Relaxed structures: FrNa2SbS4

Films of FrNa2SbS4 with (100) faces were cut to different thicknesses. Each has the bulk's composition, and bare surfaces. Indices refer to the conventional cell of the ordered crystal (I-42m). The in-plane lattice was held at the bulk's, and all atoms relaxed.

The (100) surface of FrNa2SbS4 (I-42m), 3.7 Å film, relaxed in HSE06:
8
Lattice="7.3741 0 0 0 9.1681 0 0 0 15.7337" pbc="T T F"
S 2.31 1.387 6.572
S 5.065 7.781 6.572
Sb 3.687 0 7.867
Na 0 1.523 7.867
Fr 3.687 4.584 7.867
Na 0 7.645 7.867
S 5.065 1.387 9.162
S 2.31 7.781 9.162

The (100) surface of FrNa2SbS4 (I-42m), 3.7 Å film, relaxed in PBEsol:
8
Lattice="7.3367 0 0 0 8.9071 0 0 0 15.7337" pbc="T T F"
S 2.29 1.382 6.551
S 5.047 7.525 6.551
Sb 3.668 0 7.867
Na 0 1.518 7.867
Fr 3.668 4.454 7.867
Na 0 7.389 7.867
S 5.047 1.382 9.183
S 2.29 7.525 9.183

The (100) surface of FrNa2SbS4 (I-42m), 3.7 Å film, relaxed in r2SCAN:
8
Lattice="7.3785 0 0 0 9.0747 0 0 0 15.7337" pbc="T T F"
S 2.305 1.375 6.557
S 5.074 7.699 6.557
Sb 3.689 0 7.867
Na 0 1.517 7.867
Fr 3.689 4.537 7.867
Na 0 7.557 7.867
S 5.074 1.375 9.177
S 2.305 7.699 9.177

The (100) surface of FrNa2SbS4 (I-42m), 3.7 Å film, relaxed in r2SCAN+rVV10:
8
Lattice="7.3419 0 0 0 8.9167 0 0 0 15.7337" pbc="T T F"
S 2.288 1.36 6.544
S 5.054 7.556 6.544
Sb 3.671 0 7.867
Na 0 1.512 7.867
Fr 3.671 4.458 7.867
Na 0 7.405 7.867
S 5.054 1.36 9.19
S 2.288 7.556 9.19

The (100) surface of FrNa2SbS4 (I-42m), 7.3 Å film, relaxed in HSE06:
16
Lattice="7.3741 0 0 0 9.1681 0 0 0 19.4024" pbc="T T F"
S 2.457 1.471 6.484
S 4.917 7.698 6.484
Fr 3.687 4.584 7.258
Sb 3.687 0 7.765
Na 0.556 1.651 8.429
Na 6.819 7.517 8.429
S 5.281 1.036 9.194
S 2.094 8.132 9.194
S 1.594 3.548 10.209
S 5.781 5.62 10.209
Na 4.243 2.933 10.973
Na 3.132 6.235 10.973
Sb 0 4.584 11.637
Fr 0 0 12.145
S 6.144 3.114 12.919
S 1.23 6.055 12.919

The (100) surface of FrNa2SbS4 (I-42m), 7.3 Å film, relaxed in PBEsol:
16
Lattice="7.3367 0 0 0 8.9071 0 0 0 19.4024" pbc="T T F"
S 2.421 1.461 6.419
S 4.915 7.446 6.419
Fr 3.668 4.454 7.464
Sb 3.668 0 7.708
Na 0.532 1.639 8.355
Na 6.805 7.268 8.355
S 5.254 1.065 9.15
S 2.083 7.842 9.15
S 1.586 3.388 10.252
S 5.751 5.519 10.252
Na 4.2 2.814 11.047
Na 3.136 6.093 11.047
Sb 0 4.454 11.694
Fr 0 0 11.938
S 6.09 2.992 12.984
S 1.247 5.915 12.984

The (100) surface of FrNa2SbS4 (I-42m), 7.3 Å film, relaxed in r2SCAN:
16
Lattice="7.3785 0 0 0 9.0747 0 0 0 19.4024" pbc="T T F"
S 2.43 1.446 6.444
S 4.949 7.628 6.444
Fr 3.689 4.537 7.327
Sb 3.689 0 7.73
Na 0.547 1.635 8.404
Na 6.832 7.44 8.404
S 5.275 1.068 9.166
S 2.103 8.007 9.166
S 1.586 3.469 10.236
S 5.793 5.605 10.236
Na 4.236 2.902 10.998
Na 3.143 6.172 10.998
Sb 0 4.537 11.672
Fr 0 0 12.076
S 6.119 3.091 12.958
S 1.26 5.984 12.958

The (100) surface of FrNa2SbS4 (I-42m), 7.3 Å film, relaxed in r2SCAN+rVV10:
16
Lattice="7.3419 0 0 0 8.9167 0 0 0 19.4024" pbc="T T F"
S 2.386 1.419 6.415
S 4.955 7.498 6.415
Fr 3.671 4.458 7.415
Sb 3.671 0 7.705
Na 0.507 1.634 8.355
Na 6.835 7.283 8.355
S 5.23 1.101 9.141
S 2.112 7.816 9.141
S 1.559 3.358 10.261
S 5.783 5.559 10.261
Na 4.178 2.825 11.048
Na 3.164 6.092 11.048
Sb 0 4.458 11.698
Fr 0 0 11.987
S 6.057 3.039 12.987
S 1.284 5.877 12.987

The (100) surface of FrNa2SbS4 (I-42m), 11.0 Å film, relaxed in HSE06:
24
Lattice="7.3741 0 0 0 9.1681 0 0 0 23.071" pbc="T T F"
S 2.271 1.306 6.532
S 5.103 7.862 6.532
Fr 3.687 4.584 7.586
Sb 3.687 0 7.816
Na 0.132 1.857 8.101
Na 7.243 7.311 8.101
S 5.014 1.388 9.2
S 2.36 7.781 9.2
S 1.379 3.276 10.17
S 5.995 5.892 10.17
Fr 0 0 11.536
Na 3.687 2.351 11.536
Sb 0 4.584 11.536
Na 3.687 6.817 11.536
S 5.995 3.276 12.901
S 1.379 5.892 12.901
S 2.36 1.388 13.871
S 5.014 7.781 13.871
Na 7.243 1.857 14.97
Na 0.132 7.311 14.97
Sb 3.687 0 15.255
Fr 3.687 4.584 15.485
S 5.103 1.306 16.539
S 2.271 7.862 16.539

The (100) surface of FrNa2SbS4 (I-42m), 11.0 Å film, relaxed in PBEsol:
24
Lattice="7.3367 0 0 0 8.9071 0 0 0 23.071" pbc="T T F"
S 2.266 1.312 6.519
S 5.071 7.595 6.519
Fr 3.668 4.454 7.672
Sb 3.668 0 7.826
Na 0.131 1.808 8.084
Na 7.206 7.099 8.084
S 5.018 1.37 9.226
S 2.318 7.537 9.226
S 1.393 3.153 10.156
S 5.944 5.754 10.156
Fr 0 0 11.536
Na 3.668 2.267 11.536
Sb 0 4.454 11.536
Na 3.668 6.641 11.536
S 5.944 3.153 12.915
S 1.393 5.754 12.915
S 2.318 1.37 13.845
S 5.018 7.537 13.845
Na 7.206 1.808 14.987
Na 0.131 7.099 14.987
Sb 3.668 0 15.246
Fr 3.668 4.454 15.399
S 5.071 1.312 16.552
S 2.266 7.595 16.552

The (100) surface of FrNa2SbS4 (I-42m), 11.0 Å film, relaxed in r2SCAN:
24
Lattice="7.3785 0 0 0 9.0747 0 0 0 23.071" pbc="T T F"
S 2.265 1.292 6.522
S 5.113 7.783 6.522
Fr 3.689 4.537 7.583
Sb 3.689 0 7.817
Na 0.132 1.839 8.096
Na 7.246 7.236 8.096
S 5.024 1.388 9.209
S 2.354 7.686 9.209
S 1.39 3.236 10.16
S 5.989 5.838 10.16
Fr 0 0 11.536
Na 3.689 2.331 11.536
Sb 0 4.537 11.536
Na 3.689 6.744 11.536
S 5.989 3.236 12.911
S 1.39 5.838 12.911
S 2.354 1.388 13.862
S 5.024 7.686 13.862
Na 7.246 1.839 14.975
Na 0.132 7.236 14.975
Sb 3.689 0 15.254
Fr 3.689 4.537 15.488
S 5.113 1.292 16.549
S 2.265 7.783 16.549

The (100) surface of FrNa2SbS4 (I-42m), 11.0 Å film, relaxed in r2SCAN+rVV10:
24
Lattice="7.3419 0 0 0 8.9167 0 0 0 23.071" pbc="T T F"
S 2.237 1.265 6.521
S 5.105 7.651 6.521
Fr 3.671 4.458 7.596
Sb 3.671 0 7.83
Na 0.114 1.818 8.086
Na 7.228 7.099 8.086
S 4.999 1.387 9.226
S 2.343 7.53 9.226
S 1.392 3.169 10.154
S 5.95 5.748 10.154
Fr 0 0 11.536
Na 3.671 2.293 11.536
Sb 0 4.458 11.536
Na 3.671 6.623 11.536
S 5.95 3.169 12.917
S 1.392 5.748 12.917
S 2.343 1.387 13.845
S 4.999 7.53 13.845
Na 7.228 1.818 14.985
Na 0.114 7.099 14.985
Sb 3.671 0 15.241
Fr 3.671 4.458 15.475
S 5.105 1.265 16.55
S 2.237 7.651 16.55
